Relaxed surfaces of Ti3Sn7O20 (Cmmm)

Miller indices refer to the conventional cell with roughly a = 6.7 Å, b = 6.7 Å, c = 15.6 Å. A slab's termination, or an adsorbate's site, needn't be the most stable one. Unless it was free, the lattice is the bulk crystal's, which may come from another functional.

A (010) slab with CO added as an adsorbate (1 C, 61 O, 21 Sn and 9 Ti atoms), relaxed in r2SCAN with the first 55 atoms held:
92
Lattice="6.6601 0 0 0 15.6747 0 0 0 23.9435" pbc="T T F"
O 0 6.203 6.053
O 0 9.472 6.053
O 0 0 6.183
O 0 2.939 6.191
O 0 12.736 6.191
Ti 0 1.482 7.238
O 2.092 4.628 7.19
O 4.568 4.628 7.19
Sn 0 7.837 7.185
O 2.095 7.837 7.163
O 4.565 7.837 7.163
O 2.092 11.047 7.19
O 4.568 11.047 7.19
Ti 0 14.193 7.238
O 2.08 1.442 7.251
O 4.58 1.442 7.251
Sn 0 4.639 7.286
Sn 0 11.035 7.286
O 2.08 14.233 7.251
O 4.58 14.233 7.251
Sn 3.33 6.232 7.421
Sn 3.33 9.442 7.421
Sn 3.33 3.021 7.458
Sn 3.33 12.654 7.458
Ti 3.33 0 7.622
O 0 3.072 8.695
O 0 6.262 8.669
O 0 9.413 8.669
O 0 12.603 8.695
O 0 0 8.765
O 3.33 0 9.438
O 3.33 6.243 9.41
O 3.33 9.431 9.41
O 3.33 3.018 9.453
O 3.33 12.656 9.453
Ti 0 0 10.722
O 1.386 1.459 10.722
Ti 3.33 1.527 10.722
O 5.274 1.459 10.722
Sn 0 3.038 10.722
Sn 3.33 4.644 10.722
O 1.325 4.657 10.722
O 5.335 4.657 10.722
Sn 0 6.244 10.722
O 1.322 7.837 10.722
Sn 3.33 7.837 10.722
O 5.338 7.837 10.722
Sn 0 9.431 10.722
O 1.325 11.017 10.722
Sn 3.33 11.031 10.722
O 5.335 11.017 10.722
Sn 0 12.637 10.722
Ti 3.33 14.148 10.722
O 1.386 14.216 10.722
O 5.274 14.216 10.722
O 3.328 2.982 12.031
O 3.401 6.265 11.994
O 3.337 9.436 12.029
O 3.332 12.651 11.986
O 3.383 15.641 11.964
O 6.576 15.656 12.69
O 6.607 3.038 12.803
O 6.555 6.305 12.75
O 0.003 9.404 12.778
O 0.004 12.595 12.78
Ti 3.374 15.673 13.8
O 1.984 1.195 13.926
O 2.045 4.78 13.874
Ti 6.647 1.263 13.997
Sn 3.391 6.236 13.98
Sn 3.336 9.43 14.018
Sn 3.334 12.632 13.988
Sn 6.656 4.691 14.057
O 4.576 1.417 14.214
Sn 3.181 3.011 14.152
O 2.112 7.831 14.227
Sn 0.007 10.984 14.165
O 2.095 11.028 14.241
O 2.07 14.181 14.191
O 4.609 14.164 14.21
O 4.577 4.603 14.301
Sn 0.024 7.828 14.279
O 4.588 7.85 14.308
O 4.58 11.024 14.254
Ti 0.019 14.056 14.277
O 6.652 15.65 15.232
O 0.016 12.656 15.334
O 0.487 2.969 15.355
O 0.035 6.169 15.378
O 0.037 9.449 15.416
C 1.715 2.941 15.926
O 1.955 2.866 17.083

A (010) slab with CO added as an adsorbate (1 C, 61 O, 21 Sn and 9 Ti atoms), relaxed in r2SCAN with the first 55 atoms held:
92
Lattice="6.6601 0 0 0 15.6747 0 0 0 23.9435" pbc="T T F"
O 0 6.203 6.053
O 0 9.472 6.053
O 0 0 6.183
O 0 2.939 6.191
O 0 12.736 6.191
Ti 0 1.482 7.238
O 2.092 4.628 7.19
O 4.568 4.628 7.19
Sn 0 7.837 7.185
O 2.095 7.837 7.163
O 4.565 7.837 7.163
O 2.092 11.047 7.19
O 4.568 11.047 7.19
Ti 0 14.193 7.238
O 2.08 1.442 7.251
O 4.58 1.442 7.251
Sn 0 4.639 7.286
Sn 0 11.035 7.286
O 2.08 14.233 7.251
O 4.58 14.233 7.251
Sn 3.33 6.232 7.421
Sn 3.33 9.442 7.421
Sn 3.33 3.021 7.458
Sn 3.33 12.654 7.458
Ti 3.33 0 7.622
O 0 3.072 8.695
O 0 6.262 8.669
O 0 9.413 8.669
O 0 12.603 8.695
O 0 0 8.765
O 3.33 0 9.438
O 3.33 6.243 9.41
O 3.33 9.431 9.41
O 3.33 3.018 9.453
O 3.33 12.656 9.453
Ti 0 0 10.722
O 1.386 1.459 10.722
Ti 3.33 1.527 10.722
O 5.274 1.459 10.722
Sn 0 3.038 10.722
Sn 3.33 4.644 10.722
O 1.325 4.657 10.722
O 5.335 4.657 10.722
Sn 0 6.244 10.722
O 1.322 7.837 10.722
Sn 3.33 7.837 10.722
O 5.338 7.837 10.722
Sn 0 9.431 10.722
O 1.325 11.017 10.722
Sn 3.33 11.031 10.722
O 5.335 11.017 10.722
Sn 0 12.637 10.722
Ti 3.33 14.148 10.722
O 1.386 14.216 10.722
O 5.274 14.216 10.722
O 3.332 3.015 12.005
O 3.335 6.248 12.025
O 3.331 9.432 12.034
O 3.33 12.655 11.991
O 3.336 15.669 11.995
O 6.652 3.067 12.748
O 6.654 15.671 12.681
O 6.651 6.266 12.773
O 0 9.413 12.776
O 0.002 12.602 12.751
Ti 3.341 0.001 13.808
Sn 3.321 3.019 14.026
Sn 3.334 6.235 14.007
Sn 3.331 9.443 14.021
Sn 3.33 12.653 13.985
Sn 6.657 4.64 14.147
O 2.071 1.412 14.155
O 4.584 1.429 14.188
Ti 0.003 1.469 14.19
O 2.084 4.646 14.21
Sn 0.001 11.031 14.158
Ti 0.005 14.186 14.207
O 2.083 14.23 14.194
O 4.584 14.224 14.197
O 4.568 4.635 14.255
Sn 0.002 7.835 14.261
O 2.097 7.838 14.276
O 4.566 7.839 14.284
O 2.093 11.045 14.256
O 4.569 11.045 14.257
O 0.002 0.001 15.263
O 0.031 2.936 15.254
O 0.005 12.732 15.257
O 0.004 6.198 15.393
O 0.003 9.469 15.394
C 3.084 2.913 16.516
O 2.913 2.799 17.616

A (010) slab with CO added as an adsorbate (1 C, 61 O, 21 Sn and 9 Ti atoms), relaxed in r2SCAN with the first 55 atoms held:
92
Lattice="6.6601 0 0 0 15.6747 0 0 0 23.9435" pbc="T T F"
O 0 6.203 6.053
O 0 9.472 6.053
O 0 0 6.183
O 0 2.939 6.191
O 0 12.736 6.191
Ti 0 1.482 7.238
O 2.092 4.628 7.19
O 4.568 4.628 7.19
Sn 0 7.837 7.185
O 2.095 7.837 7.163
O 4.565 7.837 7.163
O 2.092 11.047 7.19
O 4.568 11.047 7.19
Ti 0 14.193 7.238
O 2.08 1.442 7.251
O 4.58 1.442 7.251
Sn 0 4.639 7.286
Sn 0 11.035 7.286
O 2.08 14.233 7.251
O 4.58 14.233 7.251
Sn 3.33 6.232 7.421
Sn 3.33 9.442 7.421
Sn 3.33 3.021 7.458
Sn 3.33 12.654 7.458
Ti 3.33 0 7.622
O 0 3.072 8.695
O 0 6.262 8.669
O 0 9.413 8.669
O 0 12.603 8.695
O 0 0 8.765
O 3.33 0 9.438
O 3.33 6.243 9.41
O 3.33 9.431 9.41
O 3.33 3.018 9.453
O 3.33 12.656 9.453
Ti 0 0 10.722
O 1.386 1.459 10.722
Ti 3.33 1.527 10.722
O 5.274 1.459 10.722
Sn 0 3.038 10.722
Sn 3.33 4.644 10.722
O 1.325 4.657 10.722
O 5.335 4.657 10.722
Sn 0 6.244 10.722
O 1.322 7.837 10.722
Sn 3.33 7.837 10.722
O 5.338 7.837 10.722
Sn 0 9.431 10.722
O 1.325 11.017 10.722
Sn 3.33 11.031 10.722
O 5.335 11.017 10.722
Sn 0 12.637 10.722
Ti 3.33 14.148 10.722
O 1.386 14.216 10.722
O 5.274 14.216 10.722
O 3.325 0.002 12.026
O 3.331 3.013 11.991
O 3.331 6.233 12.027
O 3.329 12.669 11.996
O 3.329 9.446 12.059
O 0.002 0.058 12.702
O 0.006 9.342 12.746
O 0 3.047 12.806
O 0.002 6.246 12.791
O 0.004 12.659 12.916
Ti 3.324 0.027 13.845
Ti 6.648 14.47 13.936
Sn 3.333 3.03 13.989
Sn 3.332 6.22 14.022
Sn 0.005 10.893 14.018
Sn 3.34 12.692 14.017
Sn 3.333 9.437 14.097
O 2.056 1.477 14.232
O 4.603 1.472 14.234
Sn 0.002 4.671 14.177
O 2.027 14.311 14.22
O 4.639 14.318 14.184
Ti 0 1.643 14.311
O 2.082 4.613 14.251
O 4.583 4.613 14.251
Sn 0.003 7.779 14.312
O 2.08 7.792 14.276
O 4.587 7.793 14.274
O 2.044 11.106 14.312
O 4.627 11.1 14.29
O 0.006 0.012 15.252
O 0 3.008 15.389
O 0.005 9.466 15.391
O 0.002 6.172 15.464
O 6.655 12.91 15.947
C 0.649 13.331 16.827
O 1.29 13.717 17.698

A (010) slab (60 O, 21 Sn and 9 Ti atoms), relaxed in r2SCAN with the first 55 atoms held:
90
Lattice="6.6601 0 0 0 15.6747 0 0 0 23.9435" pbc="T T F"
O 0 6.203 6.053
O 0 9.472 6.053
O 0 0 6.183
O 0 2.939 6.191
O 0 12.736 6.191
Ti 0 1.482 7.238
O 2.092 4.628 7.19
O 4.568 4.628 7.19
Sn 0 7.837 7.185
O 2.095 7.837 7.163
O 4.565 7.837 7.163
O 2.092 11.047 7.19
O 4.568 11.047 7.19
Ti 0 14.193 7.238
O 2.08 1.442 7.251
O 4.58 1.442 7.251
Sn 0 4.639 7.286
Sn 0 11.035 7.286
O 2.08 14.233 7.251
O 4.58 14.233 7.251
Sn 3.33 6.232 7.421
Sn 3.33 9.442 7.421
Sn 3.33 3.021 7.458
Sn 3.33 12.654 7.458
Ti 3.33 0 7.622
O 0 3.072 8.695
O 0 6.262 8.669
O 0 9.413 8.669
O 0 12.603 8.695
O 0 0 8.765
O 3.33 0 9.438
O 3.33 6.243 9.41
O 3.33 9.431 9.41
O 3.33 3.018 9.453
O 3.33 12.656 9.453
Ti 0 0 10.722
O 1.386 1.459 10.722
Ti 3.33 1.527 10.722
O 5.274 1.459 10.722
Sn 0 3.038 10.722
Sn 3.33 4.644 10.722
O 1.325 4.657 10.722
O 5.335 4.657 10.722
Sn 0 6.244 10.722
O 1.322 7.837 10.722
Sn 3.33 7.837 10.722
O 5.338 7.837 10.722
Sn 0 9.431 10.722
O 1.325 11.017 10.722
Sn 3.33 11.031 10.722
O 5.335 11.017 10.722
Sn 0 12.637 10.722
Ti 3.33 14.148 10.722
O 1.386 14.216 10.722
O 5.274 14.216 10.722
O 3.334 0 12.006
O 3.33 3.018 11.991
O 3.331 6.243 12.034
O 3.331 9.431 12.034
O 3.331 12.656 11.991
O 0.002 0.001 12.68
O 0.001 3.072 12.749
O 0.002 12.602 12.749
O 6.659 6.262 12.774
O 0 9.413 12.774
Ti 3.345 0 13.822
Sn 3.332 3.021 13.985
Sn 3.333 6.232 14.023
Sn 3.333 9.442 14.022
Sn 3.332 12.653 13.985
O 2.086 1.44 14.194
O 4.585 1.443 14.192
Ti 0.01 1.481 14.205
Sn 0.003 4.639 14.158
Sn 0.003 11.035 14.158
Ti 0.01 14.192 14.206
O 2.086 14.234 14.194
O 4.585 14.231 14.191
O 2.095 4.628 14.252
O 4.571 4.627 14.256
Sn 0.002 7.837 14.259
O 2.098 7.837 14.279
O 4.567 7.837 14.282
O 2.095 11.046 14.253
O 4.571 11.047 14.255
O 0.003 -0.001 15.261
O 0.008 2.938 15.252
O 0.005 12.736 15.253
O 0.003 6.202 15.39
O 0.003 9.472 15.39

A (010) slab (60 O, 21 Sn and 9 Ti atoms), relaxed in HSE06+D4 with the first 55 atoms held:
90
Lattice="6.6601 0 0 0 15.6747 0 0 0 23.9435" pbc="T T F"
O 0 6.203 6.053
O 0 9.472 6.053
O 0 0 6.183
O 0 2.939 6.191
O 0 12.736 6.191
Ti 0 1.482 7.238
O 2.092 4.628 7.19
O 4.568 4.628 7.19
Sn 0 7.837 7.185
O 2.095 7.837 7.163
O 4.565 7.837 7.163
O 2.092 11.047 7.19
O 4.568 11.047 7.19
Ti 0 14.193 7.238
O 2.08 1.442 7.251
O 4.58 1.442 7.251
Sn 0 4.639 7.286
Sn 0 11.035 7.286
O 2.08 14.233 7.251
O 4.58 14.233 7.251
Sn 3.33 6.232 7.421
Sn 3.33 9.442 7.421
Sn 3.33 3.021 7.458
Sn 3.33 12.654 7.458
Ti 3.33 0 7.622
O 0 3.072 8.695
O 0 6.262 8.669
O 0 9.413 8.669
O 0 12.603 8.695
O 0 0 8.765
O 3.33 0 9.438
O 3.33 6.243 9.41
O 3.33 9.431 9.41
O 3.33 3.018 9.453
O 3.33 12.656 9.453
Ti 0 0 10.722
O 1.386 1.459 10.722
Ti 3.33 1.527 10.722
O 5.274 1.459 10.722
Sn 0 3.038 10.722
Sn 3.33 4.644 10.722
O 1.325 4.657 10.722
O 5.335 4.657 10.722
Sn 0 6.244 10.722
O 1.322 7.837 10.722
Sn 3.33 7.837 10.722
O 5.338 7.837 10.722
Sn 0 9.431 10.722
O 1.325 11.017 10.722
Sn 3.33 11.031 10.722
O 5.335 11.017 10.722
Sn 0 12.637 10.722
Ti 3.33 14.148 10.722
O 1.386 14.216 10.722
O 5.274 14.216 10.722
O 3.33 0 11.992
O 3.33 3.015 11.971
O 3.33 6.243 12.019
O 3.33 9.432 12.019
O 3.33 12.66 11.971
O 0 0 12.652
O 0 3.077 12.733
O 0 12.598 12.733
O 0 6.262 12.758
O 0 9.413 12.758
Ti 3.33 0 13.797
Sn 3.33 3.021 13.954
Sn 3.33 6.233 13.994
Sn 3.33 9.442 13.994
Sn 3.33 12.653 13.954
Sn 0 4.64 14.131
Sn 0 11.035 14.131
O 2.087 1.443 14.155
O 4.573 1.443 14.155
Ti 0 1.484 14.168
O 2.098 4.629 14.219
O 4.562 4.629 14.219
Sn 0 7.837 14.23
O 2.101 7.837 14.246
O 4.559 7.837 14.246
O 2.098 11.046 14.219
O 4.562 11.046 14.219
Ti 0 14.191 14.168
O 2.087 14.231 14.155
O 4.573 14.231 14.155
O 0 0 15.202
O 0 2.93 15.205
O 0 12.745 15.205
O 0 6.203 15.348
O 0 9.472 15.348

A (010) slab with CO added as an adsorbate (1 C, 61 O, 21 Sn and 9 Ti atoms), relaxed in HSE06+D4 with the first 55 atoms held:
92
Lattice="6.6601 0 0 0 15.6747 0 0 0 23.9435" pbc="T T F"
O 0 6.203 6.053
O 0 9.472 6.053
O 0 0 6.183
O 0 2.939 6.191
O 0 12.736 6.191
Ti 0 1.482 7.238
O 2.092 4.628 7.19
O 4.568 4.628 7.19
Sn 0 7.837 7.185
O 2.095 7.837 7.163
O 4.565 7.837 7.163
O 2.092 11.047 7.19
O 4.568 11.047 7.19
Ti 0 14.193 7.238
O 2.08 1.442 7.251
O 4.58 1.442 7.251
Sn 0 4.639 7.286
Sn 0 11.035 7.286
O 2.08 14.233 7.251
O 4.58 14.233 7.251
Sn 3.33 6.232 7.421
Sn 3.33 9.442 7.421
Sn 3.33 3.021 7.458
Sn 3.33 12.654 7.458
Ti 3.33 0 7.622
O 0 3.072 8.695
O 0 6.262 8.669
O 0 9.413 8.669
O 0 12.603 8.695
O 0 0 8.765
O 3.33 0 9.438
O 3.33 6.243 9.41
O 3.33 9.431 9.41
O 3.33 3.018 9.453
O 3.33 12.656 9.453
Ti 0 0 10.722
O 1.386 1.459 10.722
Ti 3.33 1.527 10.722
O 5.274 1.459 10.722
Sn 0 3.038 10.722
Sn 3.33 4.644 10.722
O 1.325 4.657 10.722
O 5.335 4.657 10.722
Sn 0 6.244 10.722
O 1.322 7.837 10.722
Sn 3.33 7.837 10.722
O 5.338 7.837 10.722
Sn 0 9.431 10.722
O 1.325 11.017 10.722
Sn 3.33 11.031 10.722
O 5.335 11.017 10.722
Sn 0 12.637 10.722
Ti 3.33 14.148 10.722
O 1.386 14.216 10.722
O 5.274 14.216 10.722
O 3.381 15.642 11.945
O 3.325 2.982 12.013
O 3.401 6.265 11.978
O 3.336 9.436 12.013
O 3.331 12.655 11.966
O 6.563 6.307 12.734
O 6.581 15.658 12.665
O 6.607 3.044 12.787
O 0.004 9.406 12.762
O 0.004 12.592 12.765
Ti 3.369 -0.001 13.772
O 1.987 1.179 13.889
O 2.053 4.791 13.855
Ti 0.004 1.256 13.966
Sn 0.005 4.694 14.027
Sn 3.391 6.242 13.952
Sn 3.335 9.432 13.988
Sn 3.331 12.632 13.956
Sn 3.201 3.017 14.108
Sn 0.005 10.982 14.135
O 4.569 1.411 14.166
Sn 0.024 7.829 14.249
O 2.117 7.837 14.199
O 2.097 11.027 14.206
O 4.573 11.025 14.215
Ti 0.013 14.049 14.236
O 2.072 14.175 14.155
O 4.602 14.161 14.166
O 4.579 4.61 14.255
O 4.583 7.853 14.264
O 6.646 15.648 15.177
O 0.52 2.966 15.299
O 0.03 6.173 15.335
O 0.01 12.664 15.287
O 0.03 9.449 15.374
C 1.752 2.942 15.851
O 1.998 2.884 17.004
